Relaxed surfaces of Hf10Pt3B17 (P-3m1)

Miller indices refer to the conventional cell with roughly a = 3.1 Å, c = 78.3 Å. A slab's termination, or an adsorbate's site, needn't be the most stable one. Unless it was free, the lattice is the bulk crystal's, which may come from another functional.

A (0001) slab (34 B, 20 Hf and 6 Pt atoms), relaxed in r2SCAN:
60
Lattice="3.1439 0 0 -1.5719 2.7227 0 0 0 90.5293" pbc="T T F"
Pt 1.572 0.908 7.551
Hf 0 0 9.439
Pt 0 1.815 11.365
Pt 1.572 0.908 13.642
Hf 0 0 15.735
B 0 1.815 17.431
B 1.572 0.908 17.459
Hf 0 0 19.19
B 1.572 0.908 20.933
B 0 1.815 20.927
Hf 0 0 22.672
B 1.572 0.908 24.405
B 0 1.815 24.404
Hf 0 0 26.141
B 1.572 0.908 27.881
B 0 1.815 27.88
Hf 0 0 29.62
B 1.572 0.908 31.356
B 0 1.815 31.357
Hf 0 0 33.094
B 1.572 0.908 34.833
B 0 1.815 34.833
Hf 0 0 36.572
B 1.572 0.908 38.31
B 0 1.815 38.31
Hf 0 0 40.049
B 1.572 0.908 41.787
B 0 1.815 41.787
Hf 0 0 43.526
B 1.572 0.908 45.265
B 0 1.815 45.265
Hf 0 0 47.003
B 1.572 0.908 48.742
B 0 1.815 48.742
Hf 0 0 50.481
B 1.572 0.908 52.219
B 0 1.815 52.219
Hf 0 0 53.957
B 1.572 0.908 55.696
B 0 1.815 55.696
Hf 0 0 57.435
B 1.572 0.908 59.173
B 0 1.815 59.173
Hf 0 0 60.91
B 1.572 0.908 62.649
B 0 1.815 62.649
Hf 0 0 64.388
B 1.572 0.908 66.126
B 0 1.815 66.124
Hf 0 0 67.858
B 1.572 0.908 69.603
B 0 1.815 69.597
Hf 0 0 71.339
B 1.572 0.908 73.099
B 0 1.815 73.07
Hf 0 0 74.794
Pt 0 1.815 76.887
Pt 1.572 0.908 79.165
Hf 0 0 81.09
Pt 0 1.815 82.978

A (0001) slab with B34Hf18Pt2 beyond the crystal's formula (68 B, 38 Hf and 8 Pt atoms), relaxed in r2SCAN:
114
Lattice="3.1439 0 0 -1.5719 2.7227 0 0 0 156.0615" pbc="T T F"
Pt 1.572 0.908 7.547
Hf 0 0 9.593
B 1.572 0.908 11.314
B 0 1.815 11.29
Hf 0 0 13.045
B 1.572 0.908 14.786
B 0 1.815 14.781
Hf 0 0 16.527
B 1.572 0.908 18.261
B 0 1.815 18.26
Hf 0 0 19.996
B 1.572 0.908 21.735
B 0 1.815 21.735
Hf 0 0 23.474
B 1.572 0.908 25.211
B 0 1.815 25.212
Hf 0 0 26.949
B 1.572 0.908 28.687
B 0 1.815 28.688
Hf 0 0 30.426
B 1.572 0.908 32.165
B 0 1.815 32.165
Hf 0 0 33.903
B 1.572 0.908 35.642
B 0 1.815 35.642
Hf 0 0 37.38
B 1.572 0.908 39.119
B 0 1.815 39.119
Hf 0 0 40.858
B 1.572 0.908 42.596
B 0 1.815 42.596
Hf 0 0 44.334
B 1.572 0.908 46.073
B 0 1.815 46.073
Hf 0 0 47.811
B 1.572 0.908 49.549
B 0 1.815 49.55
Hf 0 0 51.288
B 1.572 0.908 53.025
B 0 1.815 53.026
Hf 0 0 54.763
B 1.572 0.908 56.502
B 0 1.815 56.501
Hf 0 0 58.24
B 1.572 0.908 59.977
B 0 1.815 59.976
Hf 0 0 61.71
B 0 1.815 63.449
B 1.572 0.908 63.455
Hf 0 0 65.19
B 1.572 0.908 66.949
B 0 1.815 66.921
Hf 0 0 68.645
Pt 0 1.815 70.737
Pt 1.572 0.908 73.01
Hf 0 0 74.947
Pt 0 1.815 76.884
Pt 1.572 0.908 79.177
Hf 0 0 81.115
Pt 0 1.815 83.051
Pt 1.572 0.908 85.325
Hf 0 0 87.416
B 1.572 0.908 89.14
B 0 1.815 89.113
Hf 0 0 90.872
B 1.572 0.908 92.613
B 0 1.815 92.607
Hf 0 0 94.352
B 1.572 0.908 96.086
B 0 1.815 96.084
Hf 0 0 97.822
B 1.572 0.908 99.56
B 0 1.815 99.56
Hf 0 0 101.299
B 1.572 0.908 103.036
B 0 1.815 103.036
Hf 0 0 104.774
B 1.572 0.908 106.512
B 0 1.815 106.512
Hf 0 0 108.25
B 1.572 0.908 109.989
B 0 1.815 109.989
Hf 0 0 111.727
B 1.572 0.908 113.466
B 0 1.815 113.466
Hf 0 0 115.204
B 1.572 0.908 116.943
B 0 1.815 116.943
Hf 0 0 118.682
B 1.572 0.908 120.42
B 0 1.815 120.42
Hf 0 0 122.158
B 1.572 0.908 123.897
B 0 1.815 123.897
Hf 0 0 125.636
B 1.572 0.908 127.374
B 0 1.815 127.374
Hf 0 0 129.112
B 1.572 0.908 130.85
B 0 1.815 130.85
Hf 0 0 132.587
B 1.572 0.908 134.327
B 0 1.815 134.327
Hf 0 0 136.065
B 1.572 0.908 137.802
B 0 1.815 137.801
Hf 0 0 139.534
B 1.572 0.908 141.28
B 0 1.815 141.275
Hf 0 0 143.017
B 0 1.815 144.748
B 1.572 0.908 144.771
Hf 0 0 146.468
Pt 0 1.815 148.515

A (0001) slab with B34Hf18 beyond the crystal's formula (68 B, 38 Hf and 6 Pt atoms), relaxed in r2SCAN:
112
Lattice="3.1439 0 0 -1.5719 2.7227 0 0 0 151.8785" pbc="T T F"
Hf 0 0 7.534
B 1.572 0.908 9.209
B 0 1.815 9.21
Hf 0 0 10.954
B 1.572 0.908 12.693
B 0 1.815 12.693
Hf 0 0 14.435
B 1.572 0.908 16.168
B 0 1.815 16.168
Hf 0 0 17.904
B 1.572 0.908 19.644
B 0 1.815 19.644
Hf 0 0 21.384
B 1.572 0.908 23.121
B 0 1.815 23.121
Hf 0 0 24.858
B 1.572 0.908 26.597
B 0 1.815 26.597
Hf 0 0 28.336
B 1.572 0.908 30.074
B 0 1.815 30.074
Hf 0 0 31.812
B 1.572 0.908 33.551
B 0 1.815 33.551
Hf 0 0 35.289
B 1.572 0.908 37.028
B 0 1.815 37.028
Hf 0 0 38.766
B 1.572 0.908 40.504
B 0 1.815 40.505
Hf 0 0 42.243
B 1.572 0.908 43.981
B 0 1.815 43.981
Hf 0 0 45.72
B 1.572 0.908 47.458
B 0 1.815 47.458
Hf 0 0 49.196
B 1.572 0.908 50.934
B 0 1.815 50.934
Hf 0 0 52.671
B 1.572 0.908 54.41
B 0 1.815 54.41
Hf 0 0 56.148
B 1.572 0.908 57.885
B 0 1.815 57.884
Hf 0 0 59.618
B 1.572 0.908 61.363
B 0 1.815 61.357
Hf 0 0 63.098
B 0 1.815 64.829
B 1.572 0.908 64.857
Hf 0 0 66.553
Pt 0 1.815 68.645
Pt 1.572 0.908 70.919
Hf 0 0 72.855
Pt 0 1.815 74.793
Pt 1.572 0.908 77.085
Hf 0 0 79.023
Pt 0 1.815 80.96
Pt 1.572 0.908 83.233
Hf 0 0 85.325
B 1.572 0.908 87.049
B 0 1.815 87.022
Hf 0 0 88.78
B 1.572 0.908 90.522
B 0 1.815 90.516
Hf 0 0 92.261
B 1.572 0.908 93.995
B 0 1.815 93.993
Hf 0 0 95.73
B 1.572 0.908 97.469
B 0 1.815 97.469
Hf 0 0 99.207
B 1.572 0.908 100.944
B 0 1.815 100.945
Hf 0 0 102.682
B 1.572 0.908 104.42
B 0 1.815 104.421
Hf 0 0 106.159
B 1.572 0.908 107.897
B 0 1.815 107.897
Hf 0 0 109.636
B 1.572 0.908 111.374
B 0 1.815 111.374
Hf 0 0 113.112
B 1.572 0.908 114.851
B 0 1.815 114.851
Hf 0 0 116.589
B 1.572 0.908 118.328
B 0 1.815 118.328
Hf 0 0 120.066
B 1.572 0.908 121.804
B 0 1.815 121.804
Hf 0 0 123.542
B 1.572 0.908 125.282
B 0 1.815 125.282
Hf 0 0 127.021
B 1.572 0.908 128.758
B 0 1.815 128.758
Hf 0 0 130.495
B 1.572 0.908 132.235
B 0 1.815 132.235
Hf 0 0 133.974
B 1.572 0.908 135.71
B 0 1.815 135.71
Hf 0 0 137.443
B 1.572 0.908 139.185
B 0 1.815 139.185
Hf 0 0 140.924
B 1.572 0.908 142.669
B 0 1.815 142.67
Hf 0 0 144.344
